Relaxed structures: ZnBi2

Shear strain was applied to ZnBi2 between [1-100] and [0001]. The strain is the decrease of the right angle between them, in hundredths of a radian. Only the atoms relaxed in the strained cells.

ZnBi2 (P-3m1), unstable to distortion according to a learned potential, relaxed in r2SCAN (VASP):
{"group": "P-3m1", "cell": {"a": 4.332, "c": 5.082}, "sites": [["Bi", "2d", "1/3", "2/3", 0.2924], ["Zn", "1a", 0, 0, 0]]}

ZnBi2 (P-3m1), unstable to distortion according to a learned potential, relaxed in optB88-vdW (VASP):
{"group": "P-3m1", "cell": {"a": 4.416, "c": 5.079}, "sites": [["Bi", "2d", "1/3", "2/3", 0.2998], ["Zn", "1a", 0, 0, 0]]}

ZnBi2 (P-3m1), +1.8% shear strain between [1-100] and [0001], relaxed in r2SCAN (VASP):
{"group": "C2/m", "cell": {"a": 7.503, "b": 4.332, "c": 5.084, "beta": 91.03}, "sites": [["Bi", "4i", 0.1419, 0.5, 0.2814], ["Zn", "2a", 0, 0, 0]]}

ZnBi2 (P-3m1), +1.8% shear strain between [1-100] and [0001], relaxed in PBEsol (GPAW):
{"group": "C2/m", "cell": {"a": 7.39, "b": 4.266, "c": 5.064, "beta": 91.03}, "sites": [["Bi", "4i", 0.1588, 0.5, 0.2882], ["Zn", "2a", 0, 0, 0]]}

ZnBi2 (P-3m1), +1.8% shear strain between [1-100] and [0001], relaxed in optB88-vdW (VASP):
{"group": "C2/m", "cell": {"a": 7.649, "b": 4.416, "c": 5.079, "beta": 91.03}, "sites": [["Bi", "4i", 0.1539, 0.5, 0.2978], ["Zn", "2a", 0, 0, 0]]}

ZnBi2 (P-3m1), +3.6% shear strain between [1-100] and [0001], relaxed in r2SCAN (VASP):
{"group": "C2/m", "cell": {"a": 7.504, "b": 4.332, "c": 5.084, "beta": 92.06}, "sites": [["Bi", "4i", 0.1418, 0.5, 0.2839], ["Zn", "2a", 0, 0, 0]]}

ZnBi2 (P-3m1), +3.6% shear strain between [1-100] and [0001], relaxed in PBEsol (GPAW):
{"group": "C2/m", "cell": {"a": 7.391, "b": 4.266, "c": 5.064, "beta": 92.06}, "sites": [["Bi", "4i", 0.1558, 0.5, 0.2881], ["Zn", "2a", 0, 0, 0]]}

ZnBi2 (P-3m1), +3.6% shear strain between [1-100] and [0001], relaxed in optB88-vdW (VASP):
{"group": "C2/m", "cell": {"a": 7.65, "b": 4.416, "c": 5.08, "beta": 92.06}, "sites": [["Bi", "4i", 0.1499, 0.5, 0.2955], ["Zn", "2a", 0, 0, 0]]}

ZnBi2 (P-3m1), +5.4% shear strain between [1-100] and [0001], relaxed in r2SCAN (VASP):
{"group": "C2/m", "cell": {"a": 7.505, "b": 4.332, "c": 5.085, "beta": 93.09}, "sites": [["Bi", "4i", 0.1416, 0.5, 0.2865], ["Zn", "2a", 0, 0, 0]]}

ZnBi2 (P-3m1), +5.4% shear strain between [1-100] and [0001], relaxed in PBEsol (GPAW):
{"group": "C2/m", "cell": {"a": 7.392, "b": 4.266, "c": 5.065, "beta": 93.09}, "sites": [["Bi", "4i", 0.1547, 0.5, 0.289], ["Zn", "2a", 0, 0, 0]]}

ZnBi2 (P-3m1), +5.4% shear strain between [1-100] and [0001], relaxed in optB88-vdW (VASP):
{"group": "C2/m", "cell": {"a": 7.652, "b": 4.416, "c": 5.081, "beta": 93.09}, "sites": [["Bi", "4i", 0.1486, 0.5, 0.2964], ["Zn", "2a", 0, 0, 0]]}
